Relaxed point defects in NaNbZrTi4Si10As2 (Amm2)

Each is one defect in a periodic cell, named by the atoms that it adds and removes. Nearby atoms may have rearranged, and its site needn't be the most stable one. Unless it was free, the lattice is the bulk crystal's, which may come from another functional.

One interstitial He atom (As10HeNa5Nb5Si50Ti20Zr5), relaxed in PBEsol with the lattice free:
96
Lattice="7.0342 3.5386 -0.0001 10.5506 -3.5372 0.0011 -17.5864 -8.8431 -24.2421" pbc="T T T"
Si -10.652 -10.615 -24.221
Si -7.135 -10.614 -24.221
Si -3.618 -10.614 -24.22
Si -15.927 -8.846 -24.232
Si -12.41 -8.846 -24.231
Si -8.893 -8.845 -24.231
Si -5.376 -8.845 -24.231
Si -1.859 -8.845 -24.231
Si -10.651 -7.076 -24.221
Si -7.135 -7.076 -24.221
Ti -10.651 -8.845 -22.248
Ti -7.135 -8.845 -22.248
Ti -3.618 -8.845 -22.248
Ti -0.101 -8.844 -22.248
Ti -7.134 -5.307 -22.249
Si -5.376 -10.614 -21.682
Si -12.41 -7.076 -21.682
Si -8.893 -7.076 -21.682
Si -5.376 -7.076 -21.682
Si -1.859 -7.076 -21.682
Si -8.893 -8.845 -20.07
Si -5.376 -8.845 -20.07
Si -1.859 -8.844 -20.069
Si -8.892 -5.307 -20.07
Si -5.375 -5.307 -20.07
Ti -3.618 -10.613 -19.535
Ti -10.651 -7.076 -19.537
Ti -7.134 -7.076 -19.537
Ti -3.617 -7.076 -19.535
Ti -0.1 -7.075 -19.535
Si -3.617 -8.844 -17.555
Si -0.101 -8.844 -17.554
Si -8.892 -7.076 -17.55
Si -7.134 -5.308 -17.558
Si -3.616 -5.305 -17.557
Si -0.099 -5.306 -17.555
Si -5.375 -3.537 -17.55
Si -5.375 -7.076 -17.55
Si -1.858 -7.075 -17.547
Si 1.658 -7.075 -17.547
Nb -1.864 -8.845 -15.589
Nb -8.894 -5.31 -15.591
Nb -5.375 -5.306 -15.597
Nb -1.856 -5.303 -15.591
Nb 1.664 -5.306 -15.59
As -3.617 -7.064 -14.499
As -0.1 -7.075 -14.475
As 3.417 -7.086 -14.498
As -3.614 -3.54 -14.476
As -0.101 -3.535 -14.476
Na -5.372 -5.312 -12.296
Na -2.066 -5.317 -12.29
Na 1.261 -5.317 -12.271
Na 5.586 -5.309 -12.267
Na -1.641 -1.768 -12.289
He 3.424 -5.302 -11.978
As -5.371 -3.548 -9.9
As -1.858 -3.543 -9.919
As 1.655 -3.537 -9.899
As 5.183 -3.538 -9.899
As 8.686 -3.546 -9.899
Zr -0.099 -5.308 -8.839
Zr 3.417 -5.311 -8.837
Zr 6.933 -5.313 -8.839
Zr -0.102 -1.77 -8.843
Zr 3.42 -1.776 -8.843
Si 5.175 -5.311 -6.677
Si -0.1 -3.542 -6.683
Si 3.418 -3.542 -6.683
Si 6.934 -3.541 -6.683
Si 10.451 -3.541 -6.683
Si -1.858 -1.773 -6.677
Si 1.659 -1.773 -6.678
Si 5.176 -1.772 -6.677
Si 8.693 -1.772 -6.678
Si 3.418 -0.004 -6.683
Ti 5.176 -3.541 -4.675
Ti 8.692 -3.541 -4.675
Ti 1.659 -0.004 -4.676
Ti 5.176 -0.003 -4.675
Ti 8.693 -0.002 -4.675
Si -0.1 -1.772 -4.155
Si 3.418 -1.772 -4.154
Si 6.934 -1.772 -4.155
Si 10.451 -1.772 -4.155
Si 13.968 -1.771 -4.154
Si 6.934 -3.541 -2.531
Si 10.451 -3.54 -2.531
Si 3.418 -0.003 -2.532
Si 6.935 -0.003 -2.532
Si 10.452 -0.003 -2.532
Ti 5.176 -1.772 -1.949
Ti 8.693 -1.772 -1.949
Ti 12.21 -1.771 -1.948
Ti 5.176 1.766 -1.949
Ti 8.693 1.767 -1.949
